Relaxed surfaces of SiSn11O24 (Cmmm)

Miller indices refer to the conventional cell with roughly a = 20.0 Å, b = 6.7 Å, c = 6.3 Å. A slab's termination, or an adsorbate's site, needn't be the most stable one. Unless it was free, the lattice is the bulk crystal's, which may come from another functional.

A (100) slab (24 O, 1 Si and 11 Sn atoms), relaxed in r2SCAN with the first 14 atoms held:
36
Lattice="6.3229 0 0 0 6.6763 0 0 0 23.7329" pbc="T T F"
O 0 0 5.961
O 3.161 0 5.965
Sn 1.579 0 7.146
Sn 4.743 0 7.146
O 1.579 2.098 7.189
O 4.744 2.098 7.189
O 1.579 4.578 7.189
O 4.744 4.578 7.189
Sn 0 3.338 7.446
Sn 3.161 3.338 7.46
O 0 0 8.604
O 3.161 0 8.603
O 3.161 3.338 9.446
O 0 3.338 9.454
Sn 0 0 10.658
Sn 3.161 0 10.668
O 1.579 1.329 10.686
O 4.744 1.329 10.686
O 1.579 5.347 10.686
O 4.744 5.347 10.686
Sn 1.578 3.338 10.76
Sn 4.745 3.338 10.76
O 3.161 3.338 12.046
O 0 3.338 12.121
O 0 0 12.7
O 3.161 0 12.727
Si 0 3.338 13.814
Sn 3.161 3.338 14.028
O 1.37 2.178 14.117
O 4.953 2.178 14.117
O 1.37 4.499 14.117
O 4.953 4.499 14.117
Sn 1.537 0 14.16
Sn 4.786 0 14.16
O 3.161 0 15.301
O 0 0 15.389

A (100) slab (24 O, 1 Si and 11 Sn atoms), relaxed in r2SCAN with the first 22 atoms held:
36
Lattice="6.3229 0 0 0 6.6763 0 0 0 23.7329" pbc="T T F"
O 0 0 5.84
O 3.161 0 5.925
Sn 1.538 0 7.069
Sn 4.784 0 7.069
O 1.373 2.178 7.1
O 4.95 2.178 7.1
O 1.373 4.498 7.1
O 4.95 4.498 7.1
Sn 3.161 3.338 7.211
Si 0 3.338 7.384
O 0 0 8.524
O 3.161 0 8.504
O 0 3.338 9.071
O 3.161 3.338 9.209
O 1.579 1.301 10.544
O 4.744 1.301 10.544
Sn 1.562 3.338 10.461
Sn 4.761 3.338 10.461
O 1.579 5.376 10.544
O 4.744 5.376 10.544
Sn 0 0 10.571
Sn 3.161 0 10.58
O 0 3.338 11.774
O 3.161 3.338 11.783
O 0 0 12.628
O 3.161 0 12.629
Sn 0 3.338 13.783
Sn 3.161 3.338 13.77
O 1.579 2.098 14.041
O 4.744 2.098 14.041
O 1.579 4.578 14.041
O 4.744 4.578 14.041
Sn 1.579 0 14.086
Sn 4.743 0 14.086
O 0 0 15.271
O 3.161 0 15.267

A (100) slab with OH added as an adsorbate (1 H, 25 O, 1 Si and 11 Sn atoms, net moment 1 μB), relaxed in r2SCAN with the first 14 atoms held:
38
Lattice="6.3229 0 0 0 6.6763 0 0 0 23.7329" pbc="T T F"
O 0 0 5.961
O 3.161 0 5.965
Sn 1.579 0 7.146
Sn 4.743 0 7.146
O 1.579 2.098 7.189
O 4.744 2.098 7.189
O 1.579 4.578 7.189
O 4.744 4.578 7.189
Sn 0 3.338 7.446
Sn 3.161 3.338 7.46
O 0 0 8.604
O 3.161 0 8.603
O 3.161 3.338 9.446
O 0 3.338 9.454
Sn 0 6.674 10.631
Sn 3.161 6.676 10.618
O 1.577 1.322 10.696
O 4.746 1.322 10.696
O 1.579 5.355 10.678
O 4.744 5.355 10.678
Sn 1.592 3.34 10.799
Sn 4.731 3.34 10.799
O 3.162 3.341 12.135
O 0 3.366 12.094
O 0 6.654 12.695
O 3.162 6.651 12.656
Si 0 3.335 13.792
Sn 1.578 0 14.022
Sn 4.745 0 14.022
O 1.302 2.148 14.056
O 5.022 2.148 14.054
O 1.325 4.526 14.1
O 4.997 4.527 14.1
Sn 3.161 3.323 14.236
O 3.162 0.095 15.219
O 0 0.027 15.422
O 3.167 3.237 16.177
H 3.157 2.307 16.44

A (100) slab with OH added as an adsorbate (1 H, 25 O, 1 Si and 11 Sn atoms, net moment 1 μB), relaxed in r2SCAN with the first 14 atoms held:
38
Lattice="6.3229 0 0 0 6.6763 0 0 0 23.7329" pbc="T T F"
O 0 0 5.961
O 3.161 0 5.965
Sn 1.579 0 7.146
Sn 4.743 0 7.146
O 1.579 2.098 7.189
O 4.744 2.098 7.189
O 1.579 4.578 7.189
O 4.744 4.578 7.189
Sn 0 3.338 7.446
Sn 3.161 3.338 7.46
O 0 0 8.604
O 3.161 0 8.603
O 3.161 3.338 9.446
O 0 3.338 9.454
Sn -0.001 0 10.641
Sn 3.162 0.001 10.612
O 1.57 1.319 10.686
O 4.753 1.319 10.687
O 1.571 5.355 10.699
O 4.752 5.357 10.694
Sn 1.556 3.336 10.806
Sn 4.766 3.338 10.797
O 3.166 3.326 12.021
O 6.316 3.329 12.203
O 3.162 0.014 12.646
O 6.319 0.013 12.731
Sn 1.606 0.008 14.026
O 1.477 2.123 14.001
Sn 3.159 3.348 13.999
Si 0.018 3.367 14.047
O 1.452 4.564 13.987
O 4.854 4.563 13.998
Sn 4.713 6.673 14.025
O 4.872 2.131 14.092
O 3.159 6.662 15.255
O 6.319 0.076 15.417
O 0.103 3.441 15.724
H 5.894 2.788 16.183

A (100) slab (24 O, 1 Si and 11 Sn atoms), relaxed in HSE06+D4 with the first 14 atoms held:
36
Lattice="6.3229 0 0 0 6.6763 0 0 0 23.7329" pbc="T T F"
O 0 0 5.961
O 3.161 0 5.965
Sn 1.579 0 7.146
Sn 4.743 0 7.146
O 1.579 2.098 7.189
O 4.744 2.098 7.189
O 1.579 4.578 7.189
O 4.744 4.578 7.189
Sn 0 3.338 7.446
Sn 3.161 3.338 7.46
O 0 0 8.604
O 3.161 0 8.603
O 3.161 3.338 9.446
O 0 3.338 9.454
Sn 0 0 10.641
Sn 3.161 0 10.65
O 1.579 1.329 10.667
O 4.744 1.329 10.667
Sn 1.577 3.338 10.744
Sn 4.746 3.338 10.744
O 1.579 5.347 10.667
O 4.744 5.347 10.667
O 3.161 3.338 12.014
O 0 3.338 12.089
O 0 0 12.667
O 3.161 0 12.691
Si 0 3.338 13.775
Sn 3.161 3.338 13.979
Sn 1.536 0 14.114
Sn 4.787 0 14.114
O 1.378 2.183 14.071
O 4.945 2.183 14.071
O 1.378 4.494 14.071
O 4.945 4.494 14.071
O 3.161 0 15.239
O 0 0 15.329

A (100) slab with OH added as an adsorbate (1 H, 25 O, 1 Si and 11 Sn atoms, net moment 1 μB), relaxed in HSE06+D4 with the first 14 atoms held:
38
Lattice="6.3229 0 0 0 6.6763 0 0 0 23.7329" pbc="T T F"
O 0 0 5.961
O 3.161 0 5.965
Sn 1.579 0 7.146
Sn 4.743 0 7.146
O 1.579 2.098 7.189
O 4.744 2.098 7.189
O 1.579 4.578 7.189
O 4.744 4.578 7.189
Sn 0 3.338 7.446
Sn 3.161 3.338 7.46
O 0 0 8.604
O 3.161 0 8.603
O 3.161 3.338 9.446
O 0 3.338 9.454
Sn 0 6.674 10.617
Sn 3.161 6.675 10.601
O 1.577 1.321 10.68
O 4.746 1.321 10.68
O 1.578 5.356 10.664
O 4.745 5.356 10.664
Sn 1.592 3.34 10.783
Sn 4.731 3.34 10.783
O 3.161 3.34 12.102
O 0 3.365 12.058
O 3.161 6.654 12.623
O 0 6.659 12.671
Si 0 3.337 13.75
Sn 1.581 0.004 13.976
Sn 4.742 0.003 13.976
O 1.304 2.151 14.005
O 5.018 2.151 14.007
O 1.328 4.529 14.045
O 4.996 4.53 14.045
Sn 3.161 3.328 14.18
O 3.162 0.096 15.162
O 0 0.025 15.385
O 3.16 3.24 16.11
H 3.17 2.315 16.382
